Relaxed surfaces of Rh5Si3 (Pbam)

Miller indices refer to the conventional cell with roughly a = 5.3 Å, b = 10.1 Å, c = 3.9 Å. A slab's termination, or an adsorbate's site, needn't be the most stable one. Unless it was free, the lattice is the bulk crystal's, which may come from another functional.

A (041) slab (50 Rh and 30 Si atoms), relaxed in r2SCAN:
80
Lattice="5.3474 0 0 0 18.5418 0 0 0 23.5055" pbc="T T F"
Rh 4.484 8.372 7.262
Rh 3.537 17.643 7.262
Rh 1.852 1.318 7.407
Si 3.205 3.686 7.43
Rh 0.822 10.589 7.407
Si 4.816 12.957 7.43
Si 5.156 6.086 7.465
Si 2.865 15.357 7.465
Rh 2.719 6.067 7.571
Rh 5.302 15.337 7.571
Si 2.213 8.694 7.71
Si 0.461 17.965 7.71
Rh 4.521 1.734 7.801
Rh 0.895 3.979 7.821
Rh 3.5 11.005 7.801
Rh 1.779 13.25 7.821
Si 3.108 0.34 9.222
Rh 0.834 7.355 9.225
Si 4.913 9.611 9.222
Rh 1.84 16.626 9.225
Rh 4.406 5.118 9.563
Rh 3.615 14.389 9.563
Rh 2.75 2.786 9.735
Si 5.211 2.854 9.7
Si 2.017 5.241 9.696
Si 2.81 12.125 9.7
Rh 5.271 12.056 9.735
Si 0.657 14.511 9.696
Rh 3.521 7.758 9.824
Rh 4.501 17.029 9.824
Rh 0.873 0.711 9.878
Rh 1.801 9.982 9.878
Rh 0.851 4.022 11.435
Rh 1.823 13.293 11.435
Si 4.77 6.472 11.521
Si 3.251 15.743 11.521
Rh 1.791 6.614 11.71
Rh 0.882 15.884 11.71
Rh 4.465 1.832 11.795
Rh 0 8.858 11.753
Si 2.674 8.858 11.753
Rh 3.556 11.103 11.795
Si 0 18.129 11.753
Rh 2.674 18.129 11.753
Si 2.096 1.974 11.985
Si 0.577 11.244 11.985
Rh 3.524 4.423 12.07
Rh 4.497 13.694 12.07
Rh 3.547 7.734 13.628
Rh 4.474 17.005 13.628
Rh 0.847 0.687 13.681
Rh 1.827 9.958 13.681
Si 4.691 3.205 13.809
Si 2.538 5.592 13.805
Rh 0.076 5.66 13.77
Si 3.33 12.476 13.809
Si 0.136 14.863 13.805
Rh 2.597 14.931 13.77
Rh 1.732 3.328 13.943
Rh 0.942 12.599 13.943
Rh 3.508 1.091 14.281
Si 0.435 8.106 14.283
Rh 4.513 10.361 14.281
Si 2.239 17.377 14.283
Rh 3.569 4.466 15.685
Rh 1.847 6.712 15.705
Rh 4.453 13.737 15.685
Rh 0.826 15.983 15.705
Si 3.134 9.023 15.795
Si 4.887 18.294 15.795
Rh 0.046 2.379 15.934
Rh 2.628 11.65 15.934
Si 2.483 2.359 16.041
Si 0.191 11.63 16.041
Si 0.531 4.759 16.075
Rh 4.525 7.128 16.099
Si 2.142 14.03 16.075
Rh 3.496 16.398 16.099
Rh 1.81 0.074 16.243
Rh 0.863 9.345 16.243

A (100) slab (20 Rh and 12 Si atoms), relaxed in r2SCAN:
32
Lattice="3.8681 0 0 0 10.2175 0 0 0 24.1381" pbc="T T F"
Rh 0 7.849 7.261
Rh 1.934 1.257 7.418
Si 1.934 3.614 7.765
Si 1.934 6.752 8.035
Si 0 10.203 8.022
Rh 0 5.07 8.316
Rh 1.934 9.071 8.875
Rh 0 2.366 8.967
Rh 0 7.327 9.881
Si 1.934 1.441 10.01
Rh 1.934 3.959 10.08
Rh 0 0.018 10.597
Si 0 5.168 10.782
Si 1.934 8.514 11.142
Rh 0 2.944 11.675
Rh 1.934 6.185 11.767
Rh 1.934 1.076 12.371
Rh 0 8.053 12.463
Si 1.934 3.405 12.996
Si 0 0.059 13.356
Rh 0 5.126 13.541
Si 1.934 6.55 14.128
Rh 1.934 9.068 14.058
Rh 0 2.218 14.257
Rh 0 7.475 15.171
Rh 1.934 3.962 15.263
Rh 0 10.179 15.822
Si 1.934 1.644 16.103
Si 0 5.095 16.116
Si 1.934 8.723 16.373
Rh 1.934 6.366 16.72
Rh 0 2.74 16.877

A (010) slab (10 Rh and 6 Si atoms), relaxed in r2SCAN:
16
Lattice="3.8681 0 0 0 5.3474 0 0 0 23.7913" pbc="T T F"
Rh 0 3.704 7.29
Si 1.934 4.702 8.063
Rh 1.934 1.71 8.208
Si 0 2.536 9.27
Rh 0 0.067 9.435
Rh 1.934 3.57 10.384
Si 1.934 0.549 10.929
Rh 0 1.879 11.547
Rh 0 4.553 12.244
Si 1.934 3.223 12.862
Rh 1.934 0.896 13.408
Rh 0 2.741 14.356
Si 0 5.209 14.522
Rh 1.934 4.384 15.583
Si 1.934 2.029 15.728
Rh 0 1.03 16.501

A (110) slab (30 Rh and 18 Si atoms), relaxed in r2SCAN with the first 16 atoms held:
48
Lattice="3.8681 0 0 0 11.5322 0 0 0 27.6429" pbc="T T F"
Si 1.934 8.611 11.908
Rh 1.934 5.638 12.016
Rh 0 10.439 12.487
Si 1.934 3.311 12.798
Rh 0 1.673 13.088
Rh 0 7.439 13.088
Si 1.934 0.034 13.379
Rh 0 4.438 13.689
Rh 1.934 9.239 14.161
Si 1.934 6.266 14.269
Rh 1.934 1.527 15.179
Rh 0 11 15.211
Si 0 2.912 15.457
Si 0 8.678 15.457
Rh 1.934 4.297 15.735
Rh 0 6.356 15.703
Rh 1.934 3.498 7.444
Si 1.934 5.941 7.383
Rh 0 7.892 7.79
Si 1.934 0.891 8.211
Si 1.934 9.163 8.436
Rh 0 10.861 8.427
Rh 0 5.16 8.513
Rh 0 2.077 8.881
Rh 1.934 6.909 9.516
Si 1.934 3.772 9.645
Rh 1.934 10.54 10.424
Rh 0 8.58 10.48
Si 0 0.41 10.64
Si 0 6.229 10.749
Rh 1.934 1.771 10.975
Rh 0 3.856 11.028
Si 1.934 11.217 16.735
Rh 1.934 8.075 16.784
Rh 0 1.314 17.295
Si 1.934 5.76 17.582
Rh 0 4.107 17.656
Rh 0 9.929 17.665
Si 1.934 2.499 18.507
Rh 0 6.93 18.495
Si 1.934 8.875 19.021
Rh 1.934 0.044 19.136
Rh 1.934 4.59 19.671
Rh 0 2.336 19.874
Rh 0 9.391 20.294
Si 0 0.13 20.405
Si 0 5.7 20.504
Rh 1.934 7.17 20.599

A (121) slab (40 Rh and 24 Si atoms), relaxed in r2SCAN with the first 24 atoms held:
64
Lattice="6.5998 0 0 -2.0655 11.987 0 0 0 25.0258" pbc="T T F"
Rh 3.637 1.128 10.948
Rh -0.313 11.012 10.859
Rh 6.186 2.327 11.047
Rh 2.166 3.535 11.177
Si 4.433 9.529 11.177
Rh 4.746 4.743 11.307
Rh 0.696 5.942 11.406
Rh 2.58 8.046 11.495
Si 1.44 1.21 11.934
Rh 3.738 11.643 11.884
Si 1.54 10.727 12.258
Si 4.333 2.716 12.513
Rh 0 8.709 12.513
Si 5.059 6.691 12.768
Si 0.626 4.222 13.092
Rh 2.862 5.776 13.142
Rh 4.02 9.373 13.531
Rh -0.696 11.476 13.62
Rh 3.919 0.688 13.718
Rh -0.101 1.896 13.849
Si 2.166 7.89 13.849
Rh 2.479 3.104 13.979
Rh 5.028 4.303 14.077
Rh 0.313 6.407 14.166
Rh 6.507 0.026 7.546
Si 2.934 10.202 7.597
Si 5.147 7.423 7.918
Rh 0.825 9.198 7.894
Rh 3.881 0.429 8.105
Rh 5.782 2.63 8.348
Rh 1.876 4.202 8.531
Si -0.14 11.264 8.463
Rh 4.501 5.187 8.633
Rh 0.51 6.54 8.675
Rh 2.939 7.627 8.713
Rh 4.831 9.578 8.806
Si 3.547 2.688 8.929
Rh 1.512 1.449 9.3
Si 5.703 0.525 9.612
Si -0.101 4.404 9.732
Rh 2.299 10.304 9.951
Si 0.689 8.413 10.126
Si 2.812 5.781 10.209
Rh 5.124 7.39 10.481
Rh 1.49 9.994 14.578
Si 3.723 11.544 14.648
Si -0.74 9.107 14.941
Rh 4.358 7.109 15.063
Si 2.154 1.048 15.274
Si 2.77 5.007 15.474
Rh 0.583 4.102 15.725
Si 5.069 2.656 15.924
Rh 1.863 7.612 16.251
Rh 4.346 0.174 16.433
Rh 3.673 9.676 16.375
Rh -0.447 11.016 16.402
Si 0.02 6.164 16.524
Rh 2.861 2.81 16.614
Rh 0.342 1.538 16.656
Rh 4.631 5.001 16.877
Rh -0.672 8.278 17.15
Si 1.375 9.796 17.074
Si 3.83 7.189 17.381
Si 4.221 11.542 17.61

A (101) slab (40 Rh and 24 Si atoms), relaxed in r2SCAN:
64
Lattice="6.5998 0 0 0 10.2175 0 0 0 27.402" pbc="T T F"
Rh 2.034 0.471 7.302
Rh 5.578 2.146 7.901
Si 2.688 8.674 8.107
Si 6.581 0.074 8.248
Si 3.366 1.989 8.43
Rh 6.375 5.039 8.553
Rh 3.76 4.301 8.786
Rh 0.568 8.058 8.778
Rh 4.65 9.102 9.136
Rh 1.35 2.772 9.328
Si 5.049 6.738 9.403
Si 1.818 5.118 9.617
Si 5.58 3.368 9.954
Rh 2.095 10.188 9.996
Rh 2.83 7.206 10.134
Rh 6.047 0.962 10.359
Rh 3.583 2.229 10.878
Rh 0.294 6.359 10.947
Si 0.522 8.742 11.086
Si 4.14 10.18 11.31
Rh 4.336 5.172 11.432
Si 1.297 1.741 11.566
Rh 1.72 4.133 11.83
Rh 4.932 8.046 11.851
Rh 5.786 2.929 12.322
Si 2.614 6.584 12.535
Rh 2.41 8.993 12.479
Si 6.381 5.128 12.931
Rh 6.442 10.202 12.959
Si 3.561 3.533 13.205
Rh 3.885 1.107 13.412
Rh 0.43 7.327 13.517
Rh 1.333 2.218 13.885
Rh 4.478 6.216 13.99
Si 4.802 8.642 14.197
Rh 1.921 5.094 14.443
Si 1.982 0.019 14.471
Si 5.748 1.475 14.867
Rh 5.953 3.884 14.923
Rh 2.576 8.038 15.08
Rh 3.431 2.937 15.551
Rh 0.044 9.242 15.572
Si 0.466 6.849 15.836
Rh 4.027 0.063 15.97
Si 4.223 5.071 16.092
Si 1.242 3.633 16.316
Rh 1.469 1.25 16.455
Rh 4.78 7.337 16.524
Rh 2.315 6.071 17.043
Rh 5.533 2.097 17.268
Rh 6.268 5.079 17.406
Si 2.783 8.477 17.448
Si 6.545 0.009 17.785
Si 3.314 1.629 17.999
Rh 0.413 7.881 18.074
Rh 3.712 3.994 18.266
Rh 1.195 2.949 18.624
Rh 4.603 9.41 18.616
Rh 1.988 10.148 18.849
Si 4.997 7.098 18.972
Si 1.782 5.183 19.154
Si 5.675 3.566 19.295
Rh 2.784 7.255 19.501
Rh 6.329 5.58 20.1

A (111) slab (40 Rh and 24 Si atoms), relaxed in r2SCAN with the first 24 atoms held:
64
Lattice="6.5998 0 0 2.2671 10.6873 0 0 0 26.3253" pbc="T T F"
Rh 4.02 10.665 10.986
Si 1.44 2.362 11.481
Rh 2.862 7.085 11.509
Si 4.333 3.965 11.664
Si 2.166 9.309 11.664
Rh 5.803 0.845 11.82
Si 7.226 5.568 11.848
Rh 6.913 7.952 12.343
Si 3.606 0.052 12.411
Rh 5.028 5.893 12.782
Rh 2.479 4.708 12.987
Rh 6.499 3.505 13.163
Rh 4.333 8.849 13.163
Rh 3.919 2.303 13.339
Rh 1.37 1.118 13.543
Si 2.792 6.959 13.914
Rh 8.352 9.746 13.982
Si 5.772 1.443 14.477
Rh 7.195 6.166 14.505
Si 2.066 3.046 14.661
Si 6.499 8.39 14.661
Si 4.959 4.649 14.845
Rh 5.803 10.613 14.816
Rh 4.645 7.033 15.339
Rh 6.442 0.191 7.521
Rh 2.193 4.876 7.64
Rh 5.615 2.917 7.754
Rh 3.797 0.663 7.976
Si 7.189 9.158 8.033
Si 3.418 3.065 8.333
Si 6.74 4.736 8.645
Rh 5.093 8.17 8.567
Si 4.12 10.33 8.596
Rh 1.441 1.982 8.897
Si 2.989 6.62 8.881
Rh 2.489 8.818 9.337
Si 5.635 1.147 9.408
Rh 7.279 6.754 9.703
Rh 4.787 5.597 9.874
Rh 2.196 4.409 10.309
Rh 6.597 9.749 10.304
Rh 6.174 3.265 10.421
Rh 3.658 2.004 10.558
Si 5.099 7.78 10.873
Si 3.611 9.764 15.402
Rh 2.706 5.012 15.84
Rh 4.177 2.593 16.008
Rh 6.797 3.716 15.951
Rh 2.056 7.958 16.035
Rh 1.653 1.3 16.243
Rh 5.693 0.24 16.618
Si 7.156 5.933 16.95
Rh 6.151 8.857 17.059
Rh 4.91 5.162 17.404
Si 3.484 0.516 17.563
Si 6.599 2.105 17.72
Si 4.377 7.43 17.67
Rh 3.58 9.664 17.769
Si 2.856 3.917 18.082
Si 8.11 8.62 18.247
Rh 2.398 6.389 18.316
Rh 7.169 4.198 18.608
Rh 4.583 2.454 18.682
Rh 1.975 1.757 18.878

A (111) slab (80 Rh and 48 Si atoms), relaxed in r2SCAN:
128
Lattice="11.5322 0 0 4.9591 12.2326 0 0 0 26.3253" pbc="T T F"
Rh 0.294 0.115 7.484
Rh 8.192 5.996 7.479
Rh 6.203 2.405 7.646
Rh 8.648 8.667 7.595
Rh 5.405 5.907 7.751
Rh 8.092 12.136 7.751
Si 10.772 2.165 8.034
Rh 1.689 2.381 8.003
Rh 3.939 8.414 7.98
Si 13.151 8.24 8.107
Si 6.561 7.823 8.211
Si 4.055 1.95 8.314
Si 15.527 10.67 8.467
Si 6.993 4.354 8.567
Rh 10.486 4.452 8.566
Si 9.472 10.489 8.61
Rh 13.159 10.526 8.608
Si 12.86 4.522 8.665
Si 7.491 0.895 8.806
Si 9.854 7.033 8.805
Rh 6.282 10.094 8.824
Rh 3.61 4.196 9.049
Rh 9.72 0.504 9.276
Rh 12.116 6.593 9.291
Si 1.471 0.416 9.384
Si 3.816 6.543 9.375
Rh 8.493 2.923 9.69
Rh 10.963 9.051 9.712
Rh 10.932 11.808 9.893
Rh 8.488 5.623 10.131
Rh 5.743 2.405 10.31
Rh 8.231 8.514 10.326
Rh 11.461 2.449 10.352
Rh 5.765 5.24 10.389
Rh 13.96 8.472 10.376
Rh 8.233 11.395 10.411
Rh 2.928 2.006 10.542
Rh 5.441 8.039 10.463
Rh 15.774 10.618 10.862
Si 12.798 10.674 10.907
Si 10.452 4.549 10.98
Rh 13.199 4.532 11.036
Si 6.536 10.064 11.321
Rh 7.942 0.812 11.445
Si 4.111 3.936 11.461
Rh 10.433 6.94 11.546
Si 10.287 0.611 11.626
Si 4.605 0.709 11.6
Si 7.071 6.775 11.659
Si 12.769 6.761 11.659
Rh 1.111 0.341 11.754
Si 7.367 3.544 11.762
Rh 3.61 6.423 11.79
Si 9.843 9.584 11.819
Rh 9.618 2.839 12.4
Si 3.736 8.869 12.385
Rh 12.124 8.979 12.383
Si 1.204 2.717 12.477
Rh 10.994 11.525 12.776
Rh 8.555 5.388 12.892
Rh 5.931 2.106 13.037
Rh 8.403 8.183 13.075
Rh 14.055 11.008 13.076
Rh 5.775 4.91 13.157
Rh 11.489 4.894 13.25
Rh 8.237 10.992 13.168
Rh 3.121 1.563 13.288
Rh 5.609 7.719 13.251
Rh 5.456 10.514 13.433
Rh 3.018 4.377 13.549
Si 7.849 0.953 13.848
Rh 10.967 0.83 13.925
Rh 13.42 6.923 13.942
Si 10.276 7.033 13.941
Si 4.168 6.317 14.506
Rh 10.402 9.479 14.536
Si 1.686 0.125 14.564
Rh 7.942 3.328 14.571
Si 4.448 2.96 14.725
Si 10.298 3.058 14.699
Si 6.94 9.127 14.667
Si 12.775 9.14 14.666
Rh 15.111 8.962 14.78
Rh 12.643 2.858 14.88
Si 9.901 11.965 14.864
Si 7.476 5.838 15.004
Rh 12.345 11.37 15.29
Si 15.092 11.353 15.345
Si 12.746 5.228 15.419
Rh 9.77 5.284 15.464
Rh 6.124 1.664 15.783
Rh 5.778 4.507 15.914
Rh 11.584 7.43 15.949
Rh 8.57 7.863 15.863
Rh 8.246 10.661 15.936
Rh 9.124 1.22 15.974
Rh 3.31 1.264 16.015
Rh 5.781 7.388 16
Rh 5.524 10.278 16.194
Rh 3.08 4.093 16.432
Rh 0.56 0.746 16.635
Rh 3.048 6.851 16.613
Si 7.581 3.253 16.942
Rh 10.865 3.165 17.05
Rh 13.427 9.309 17.034
Si 10.195 9.359 16.95
Rh 10.402 11.706 17.276
Si 1.562 2.774 17.52
Rh 7.73 5.808 17.501
Si 4.158 8.869 17.52
Si 4.539 5.413 17.715
Rh 12.385 5.375 17.717
Si 12.684 11.379 17.661
Rh 15.058 11.449 17.759
Si 7.019 11.548 17.759
Si 10.017 5.232 17.859
Si 4.998 1.719 18.011
Si 7.451 8.078 18.115
Si 12.393 7.662 18.218
Rh 7.363 1.288 18.322
Si 9.813 1.504 18.292
Rh 10.073 7.487 18.345
Rh 5.92 3.765 18.574
Rh 8.607 9.994 18.574
Rh 2.849 1.264 18.679
Rh 5.364 7.235 18.731
Rh 8.759 3.554 18.841
Rh 5.819 9.906 18.847
